Relaxed surfaces of Mg2CdZnSe4 (Pmn21)

Miller indices refer to the conventional cell with roughly a = 8.4 Å, b = 7.3 Å, c = 6.8 Å. A slab's termination, or an adsorbate's site, needn't be the most stable one. Unless it was free, the lattice is the bulk crystal's, which may come from another functional.

A (010) slab (4 Cd, 8 Mg, 16 Se and 4 Zn atoms), relaxed in r2SCAN:
32
Lattice="6.8293 0 0 0 8.4025 0 0 0 26.6473" pbc="T T F"
Se 4.052 0 7.04
Se 4.293 4.201 7.168
Cd 6.44 0 7.845
Zn 6.469 4.201 7.95
Mg 3.501 2.099 8.362
Mg 3.501 6.304 8.362
Se 0.878 2.207 8.528
Se 0.878 6.196 8.528
Se 4.328 1.998 10.851
Se 4.328 6.404 10.851
Mg 0.075 2.113 10.997
Mg 0.075 6.289 10.997
Zn 3.509 0 12.032
Se 1.038 0 12.059
Cd 3.517 4.201 12.1
Se 0.849 4.201 12.264
Se 4.263 0 14.383
Cd 0.102 0 14.547
Zn 0.095 4.201 14.615
Se 4.453 4.201 14.588
Mg 3.49 2.088 15.65
Mg 3.49 6.314 15.65
Se 0.914 2.203 15.797
Se 0.914 6.2 15.797
Se 4.292 1.995 18.119
Se 4.292 6.408 18.119
Mg 0.086 2.102 18.286
Mg 0.086 6.3 18.286
Zn 3.054 0 18.698
Cd 3.025 4.201 18.802
Se 0.878 0 19.479
Se 0.637 4.201 19.608

A (100) slab (4 Cd, 8 Mg, 16 Se and 4 Zn atoms), relaxed in r2SCAN with the first 16 atoms held:
32
Lattice="6.8293 0 0 0 7.2413 0 0 0 29.1904" pbc="T T F"
Se 4.167 1.108 11.391
Cd 0 1.176 11.391
Se 0.949 5.943 11.391
Zn 3.41 6.009 11.391
Se 4.255 4.833 13.386
Mg 3.416 2.399 13.482
Mg 0.001 4.843 13.501
Se 0.84 2.409 13.598
Zn 6.825 1.233 15.592
Se 4.364 1.298 15.592
Se 0.752 6.134 15.592
Cd 3.415 6.065 15.592
Se 0.84 2.409 17.587
Mg 3.416 2.399 17.703
Mg 0.001 4.843 17.684
Se 4.255 4.833 17.799
Se 4.33 1.411 7.065
Se 0.667 6.03 7.062
Zn 6.528 0.843 7.715
Cd 3.117 6.477 7.675
Se 0.857 2.394 9.182
Mg 3.461 2.402 9.246
Mg 0.021 4.847 9.226
Se 4.263 4.846 9.404
Se 4.162 1.118 19.803
Se 0.949 5.942 19.796
Cd 0.024 1.202 19.854
Zn 3.447 5.974 19.867
Mg 3.119 2.746 21.461
Mg 6.572 4.474 21.472
Se 4.174 4.961 21.949
Se 0.76 2.298 22.128

A (110) slab (4 Cd, 8 Mg, 16 Se and 4 Zn atoms), relaxed in r2SCAN with the first 13 atoms held:
32
Lattice="6.8293 0 0 0 11.0922 0 0 0 24.5272" pbc="T T F"
Se 4.167 7.088 10.332
Cd 0 7.133 10.384
Cd 3.415 2.415 11.345
Se 0.752 2.459 11.397
Mg 0.001 0.033 11.784
Se 4.255 11.031 11.852
Mg 3.416 6.347 12.675
Se 0.84 6.266 12.759
Se 4.364 4.03 13.219
Zn 6.825 3.987 13.17
Se 0.949 10.245 13.995
Zn 3.41 10.288 14.045
Se 4.255 8.009 14.456
Se 0.707 1.673 7.16
Se 4.294 10.277 7.612
Mg 3.111 1.37 7.717
Zn 6.512 10.883 8.139
Se 0.844 5.655 8.376
Mg 0.057 3.322 9.007
Se 4.249 3.295 8.956
Zn 3.032 5.369 9.1
Mg 3.433 9.526 9.878
Se 0.832 9.632 9.877
Mg 0.013 7.927 14.596
Cd 6.464 0.936 15.355
Se 0.856 3.248 15.372
Mg 3.472 3.034 15.485
Se 4.034 0.591 15.951
Cd 3.086 6.652 16.408
Mg 6.487 5.026 16.762
Se 0.665 7.291 16.963
Se 4.149 4.552 17.433

A (120) slab (8 Cd, 16 Mg, 32 Se and 8 Zn atoms), relaxed in r2SCAN:
64
Lattice="6.8293 0 0 0 18.2987 0 0 0 27.3085" pbc="T T F"
Se 4.103 15.767 7.077
Se 0.806 0.22 7.419
Cd 6.509 16.238 7.782
Se 4.238 4.849 7.918
Mg 3.141 17.869 7.983
Se 0.972 7.326 8.164
Mg 6.614 5.182 8.637
Zn 3.173 6.765 8.822
Se 4.357 11.962 8.782
Mg 3.527 14.339 9.107
Se 0.894 14.389 9.269
Zn 6.534 12.31 9.513
Mg 0.075 1.006 9.723
Se 4.311 0.879 9.826
Cd 3.493 3.422 9.992
Se 0.813 3.435 10.173
Se 4.211 8.142 10.532
Cd 0.07 8.206 10.459
Mg 3.49 10.632 10.747
Se 0.893 10.717 10.871
Se 4.312 15.484 11.35
Mg 0.07 15.445 11.495
Se 1.011 17.821 11.632
Zn 3.484 17.791 11.699
Zn 0.062 4.349 12.345
Se 4.423 4.382 12.312
Se 0.894 6.667 12.527
Mg 3.477 6.758 12.58
Se 4.312 11.438 13.085
Mg 0.06 11.558 13.17
Cd 3.498 13.958 13.381
Se 0.825 14.003 13.475
Se 4.24 0.438 13.833
Cd 0.083 0.482 13.928
Mg 3.474 2.883 14.139
Se 0.897 3.002 14.224
Mg 0.063 7.682 14.729
Se 4.309 7.773 14.781
Se 1.008 10.058 14.997
Zn 3.477 10.092 14.964
Zn 0.069 14.949 15.609
Se 4.426 14.918 15.677
Mg 3.485 17.294 15.813
Se 0.898 17.256 15.958
Se 4.308 3.723 16.437
Mg 0.075 3.809 16.561
Cd 3.485 6.235 16.849
Se 0.797 6.299 16.777
Se 4.227 11.005 17.135
Cd 0.078 11.018 17.316
Se 0.897 13.561 17.482
Mg 3.489 13.434 17.586
Zn 3.119 2.13 17.795
Se 4.309 0.051 18.04
Mg 0.112 0.102 18.202
Se 0.942 2.479 18.526
Zn 6.588 7.676 18.486
Mg 3.199 9.259 18.671
Se 4.386 7.114 19.145
Mg 6.556 14.87 19.325
Se 0.823 9.592 19.39
Cd 3.094 16.501 19.527
Se 4.22 14.22 19.89
Se 0.688 16.973 20.232
